Relaxed surfaces of YSe5 (Cmcm)

Miller indices refer to the conventional cell with roughly a = 4.0 Å, b = 15.2 Å, c = 11.0 Å. A slab's termination, or an adsorbate's site, needn't be the most stable one. Unless it was free, the lattice is the bulk crystal's, which may come from another functional.

A (010) slab (20 Se and 4 Y atoms), relaxed in r2SCAN+rVV10:
24
Lattice="3.9683 0 0 0 10.9808 0 0 0 29.7023" pbc="T T F"
Se 0 7.046 7.585
Se 0 9.425 7.585
Y 1.984 8.236 9.211
Se 1.984 2.745 10.56
Se 0 0.827 10.703
Se 0 4.664 10.703
Se 1.984 6.321 11.4
Se 1.984 10.151 11.4
Se 0 8.236 11.569
Y 0 2.745 12.903
Se 1.984 1.537 14.5
Se 1.984 3.954 14.5
Se 1.984 7.027 15.203
Se 1.984 9.444 15.203
Y 0 8.236 16.799
Se 0 2.745 18.133
Se 1.984 0.83 18.303
Se 1.984 4.66 18.303
Se 0 6.317 18.999
Se 0 10.154 18.999
Se 1.984 8.236 19.142
Y 1.984 2.745 20.491
Se 0 1.556 22.117
Se 0 3.935 22.117

A (041) slab (30 Se and 6 Y atoms), relaxed in r2SCAN+rVV10 with the first 20 atoms held:
36
Lattice="3.9683 0 0 1.9842 23.2241 0 0 0 27.9203" pbc="T T F"
Se 1.984 13.959 11.221
Se 3.968 1.255 11.765
Se 1.984 11.672 12.008
Se 1.984 20.822 12.099
Se 1.984 8.538 12.341
Se 3.968 22.612 12.25
Se 3.968 18.955 12.584
Se 1.984 6.251 13.128
Y 3.968 13.331 13.114
Se 1.984 17.184 13.35
Se 3.968 15.866 14.57
Se 1.984 3.575 14.793
Y 1.984 19.719 14.806
Se 1.984 14.095 15.336
Se 1.984 1.288 15.579
Se 1.984 10.438 15.67
Se 3.968 12.228 15.822
Se 3.968 21.378 15.912
Se 3.968 8.571 16.155
Se 3.968 19.091 16.699
Se 3.968 1.075 7.638
Se 1.984 22.047 8.395
Se 3.968 8.01 8.658
Se 1.984 6.511 8.792
Y 1.984 0.468 9.569
Se 3.968 4.355 9.742
Se 1.984 3.08 10.866
Y 3.968 6.87 11.257
Y 3.968 2.956 16.663
Se 1.984 6.746 17.055
Se 3.968 5.471 18.179
Y 1.984 9.358 18.351
Se 1.984 3.315 19.128
Se 3.968 1.816 19.262
Se 3.968 11.003 19.525
Se 3.968 8.751 20.283

A (021) slab (20 Se and 4 Y atoms), relaxed in r2SCAN+rVV10 with the first 6 atoms held:
24
Lattice="3.9683 0 0 1.9842 13.3277 0 0 0 27.4131" pbc="T T F"
Se 1.984 0.58 12.546
Se 1.984 8.729 12.572
Se 3.968 7.06 13.54
Se 1.984 5.296 13.873
Se 3.968 3.626 14.841
Se 3.968 11.776 14.867
Se 3.968 0.99 7.746
Se 3.968 12.864 8.41
Se 1.984 7.344 8.634
Se 1.984 11.147 9.716
Se 1.984 5.425 10.066
Y 3.968 0.623 10.564
Y 3.968 7.356 10.659
Se 1.984 2.547 11.142
Se 3.968 10.179 11.253
Se 1.984 2.177 16.16
Se 3.968 9.809 16.271
Y 1.984 5 16.754
Y 1.984 11.733 16.849
Se 3.968 6.931 17.347
Se 3.968 1.209 17.698
Se 3.968 5.011 18.779
Se 3.968 12.819 19.003
Se 1.984 11.366 19.668

A (011) slab (30 Se and 6 Y atoms), relaxed in r2SCAN+rVV10 with the first 14 atoms held:
36
Lattice="3.9683 0 0 0 18.6756 0 0 0 30.1657" pbc="T T F"
Se 1.984 6.713 12.411
Se 0 5.16 13.313
Se 0 0.271 13.634
Se 0 15.085 13.74
Se 1.984 10.179 14.048
Y 0 12.173 14.002
Se 1.984 3.909 14.782
Se 1.984 14.074 15.383
Se 1.984 7.803 16.118
Y 0 5.809 16.164
Se 0 2.897 16.426
Se 0 17.711 16.532
Se 0 12.822 16.852
Se 1.984 11.269 17.754
Se 0 5.378 7.673
Se 1.984 18.046 8.925
Se 1.984 8.857 9.162
Y 1.984 6.038 9.559
Se 0 4.067 9.691
Se 0 16.844 9.726
Se 0 8.37 10.55
Se 0 1.729 11.698
Y 1.984 18.422 11.739
Se 1.984 11.561 12.084
Se 1.984 15.527 12.103
Se 1.984 2.455 18.063
Se 1.984 6.421 18.082
Y 1.984 18.235 18.427
Se 0 16.253 18.467
Se 0 9.612 19.616
Se 0 1.138 20.439
Se 0 13.915 20.474
Y 1.984 11.944 20.607
Se 1.984 9.125 21.003
Se 1.984 18.612 21.24
Se 0 12.604 22.493
